Relaxed structures: R-3m CuRhO2(10-14) on I41/amd LuVO4(100)

2 cells of CuRhO2(10-14) on 1 of LuVO4(100), with [1-210] along [001]; the film is strained by +3.6% and +0.8% in the plane and −3.5% along its normal. The learned potential PET-MAD placed the film on the substrate, for up to three pairs of terminations. DFT then relaxed up to 6 Å on each side of the interface, with the rest of the substrate held and the rest of the film rigid, and the same atoms of each slab alone.

The interface (20 Cu, 12 Lu, 88 O, 20 Rh and 12 V atoms), relaxed in r2SCAN+rVV10:
152
Lattice="6.1948 0 0 0 6.9453 0 0 0 56" pbc="T T F"
O 5.841 0.002 6.928
O 5.006 3.467 6.929
O 3.526 1.289 8.061
O 1.124 2.176 8.057
V 6.175 3.471 8.104
O 1.127 4.762 8.056
O 3.53 5.65 8.056
V 4.675 6.943 8.105
Lu 3.127 3.471 8.263
Lu 1.526 6.943 8.263
O 5.135 3.471 9.49
O 5.713 6.94 9.492
O 2.656 3.472 10.384
O 1.995 6.941 10.386
V 3.088 -0.001 11.697
Lu 6.176 0.002 11.667
O 4.177 1.303 11.696
O 0.476 2.168 11.695
V 1.562 3.473 11.695
Lu 4.672 3.473 11.664
O 0.471 4.775 11.696
O 4.173 5.638 11.7
O 2.002 0 13.004
O 2.644 3.473 13.004
O 5.741 0 13.858
O 5.1 3.473 13.858
Lu 1.549 0 15.167
V 4.646 0 15.167
O 3.551 1.31 15.167
O 1.095 2.163 15.167
V 0 3.473 15.167
Lu 3.097 3.473 15.167
O 1.095 4.782 15.167
O 3.551 5.636 15.167
O 5.741 0 16.477
O 5.1 3.473 16.477
O 2.002 0 17.33
O 2.644 3.473 17.33
Lu 0 0 18.64
V 3.097 0 18.64
O 4.192 1.31 18.64
O 0.454 2.163 18.64
V 1.549 3.473 18.64
Lu 4.646 3.473 18.64
O 0.454 4.782 18.64
O 4.192 5.636 18.64
O 2.002 0 19.95
O 2.644 3.473 19.95
O 5.741 0 20.803
O 5.1 3.473 20.803
Lu 1.529 0 22.086
V 4.625 0.003 22.087
O 3.53 1.308 22.098
V 6.154 3.474 22.131
O 1.073 4.77 22.145
O 3.546 5.634 22.088
O 1.068 2.174 22.154
Lu 3.034 3.472 22.193
O 5.752 0.015 23.371
O 5.018 3.491 23.412
O 1.999 6.827 24.221
O 2.571 3.44 24.453
Lu 0.071 6.94 25.447
O 4.092 1.326 25.485
O 4.384 5.722 25.526
V 3.119 6.894 25.527
O 0.404 2.15 25.57
Lu 4.696 3.48 25.598
O 0.459 4.716 25.764
V 1.577 3.431 25.859
O 2.956 4.114 26.85
O 1.953 6.928 26.777
O 4.75 2.578 27.746
O 1.553 2.528 27.796
Cu 2.32 0.951 28.496
Cu 5.384 1.057 28.596
Rh 3.124 3.425 28.695
Rh 0.035 3.394 28.813
O 3.019 6.428 29.334
O 6.058 6.491 29.318
O 1.582 4.189 29.776
O 4.618 4.183 29.786
Rh 1.472 6.03 30.524
Rh 4.556 6.023 30.541
Cu 1.599 2.633 30.816
Cu 4.543 2.632 30.815
O 1.459 0.915 31.507
O 4.535 0.913 31.507
O 2.99 5.611 31.85
O 6.113 5.613 31.853
Cu 2.979 3.991 32.741
Rh 2.996 0.505 32.768
Rh 6.097 0.513 32.762
Cu 6.111 4.004 32.759
O 2.997 2.386 33.655
O 6.095 2.386 33.655
O 1.449 0.131 34.044
O 4.547 0.131 34.044
Rh 1.449 1.988 34.938
Rh 4.546 1.988 34.938
Cu 1.451 5.457 34.935
Cu 4.549 5.457 34.935
O 1.449 3.843 35.833
O 4.546 3.843 35.833
O 2.998 1.588 36.222
O 6.095 1.588 36.222
Rh 2.998 3.446 37.117
Rh 6.095 3.446 37.117
Cu 3 6.915 37.113
Cu 6.098 6.915 37.113
O 2.997 5.3 38.012
O 6.095 5.3 38.012
O 1.449 3.046 38.401
O 4.547 3.046 38.401
Cu 1.451 1.427 39.292
Cu 4.549 1.427 39.292
Rh 1.449 4.903 39.295
Rh 4.546 4.903 39.295
O 1.449 6.758 40.19
O 4.546 6.758 40.19
O 2.998 4.503 40.579
O 6.095 4.503 40.579
Cu 3 2.884 41.47
Cu 6.098 2.884 41.47
Rh 2.998 6.36 41.474
Rh 6.095 6.36 41.474
O 2.997 1.269 42.369
O 6.095 1.269 42.369
O 1.449 5.96 42.758
O 4.547 5.96 42.758
Cu 1.451 4.341 43.649
Cu 4.549 4.341 43.649
Rh 1.449 0.872 43.653
Rh 4.546 0.872 43.653
O 1.449 2.728 44.543
O 4.547 2.728 44.543
O 2.997 0.474 44.912
O 6.095 0.474 44.912
Cu 2.998 5.753 45.75
Cu 6.096 5.753 45.75
Rh 2.998 2.316 45.864
Rh 6.095 2.316 45.864
O 2.998 4.137 46.655
O 6.096 4.137 46.655
O 1.448 1.817 47.033
O 4.545 1.817 47.033
Cu 1.453 0.044 47.416
Cu 4.55 0.044 47.416
Rh 1.45 4.652 47.926
Rh 4.547 4.652 47.926
O 2.998 4.849 49.004
O 6.096 4.849 49.004

The strained slab of R-3m CuRhO2(10-14) alone (20 Cu, 40 O and 20 Rh atoms), relaxed in r2SCAN+rVV10:
80
Lattice="6.1948 0 0 0 6.9453 0 0 0 34.56" pbc="T T F"
O 1.611 2.555 6.715
O 4.708 2.555 6.716
Cu 2.296 1.051 7.493
Cu 5.394 1.051 7.493
Rh 0.05 3.375 7.654
Rh 3.148 3.375 7.654
O 2.985 6.478 8.187
O 6.083 6.478 8.186
O 1.568 4.198 8.656
O 4.665 4.198 8.656
Rh 1.463 6.028 9.398
Rh 4.56 6.028 9.398
Cu 1.525 2.652 9.71
Cu 4.622 2.652 9.71
O 1.444 0.915 10.384
O 4.542 0.915 10.384
O 2.997 5.61 10.715
O 6.094 5.61 10.716
Rh 2.993 0.505 11.635
Rh 6.09 0.505 11.635
Cu 2.991 3.989 11.61
Cu 6.088 3.988 11.61
O 2.992 2.381 12.526
O 6.09 2.381 12.526
O 1.444 0.127 12.915
O 4.542 0.127 12.915
Rh 1.444 1.984 13.81
Rh 4.541 1.984 13.81
Cu 1.446 5.453 13.806
Cu 4.544 5.453 13.806
O 1.444 3.839 14.704
O 4.541 3.839 14.704
O 2.993 1.584 15.093
O 6.09 1.584 15.093
Rh 2.993 3.441 15.988
Rh 6.09 3.441 15.988
Cu 2.995 6.91 15.984
Cu 6.093 6.91 15.984
O 2.992 5.296 16.883
O 6.09 5.296 16.883
O 1.444 3.041 17.272
O 4.542 3.041 17.272
Cu 1.446 1.422 18.163
Cu 4.544 1.422 18.163
Rh 1.444 4.899 18.167
Rh 4.541 4.899 18.167
O 1.444 6.753 19.061
O 4.541 6.753 19.061
O 2.993 4.499 19.451
O 6.09 4.499 19.451
Cu 2.995 2.88 20.341
Cu 6.093 2.88 20.341
Rh 2.993 6.356 20.345
Rh 6.09 6.356 20.345
O 2.992 1.265 21.24
O 6.09 1.265 21.24
O 1.444 5.956 21.629
O 4.542 5.956 21.629
Rh 1.444 0.868 22.524
Rh 4.541 0.868 22.524
Cu 1.446 4.337 22.52
Cu 4.544 4.337 22.52
O 1.444 2.724 23.414
O 4.542 2.724 23.414
O 2.992 0.47 23.783
O 6.09 0.47 23.783
Cu 2.994 5.748 24.621
Cu 6.091 5.748 24.621
Rh 2.993 2.312 24.735
Rh 6.09 2.312 24.735
O 2.993 4.133 25.526
O 6.091 4.133 25.526
O 1.443 1.812 25.904
O 4.54 1.812 25.904
Cu 1.448 0.04 26.287
Cu 4.545 0.04 26.287
Rh 1.445 4.647 26.797
Rh 4.542 4.647 26.797
O 2.993 4.845 27.875
O 6.091 4.845 27.875
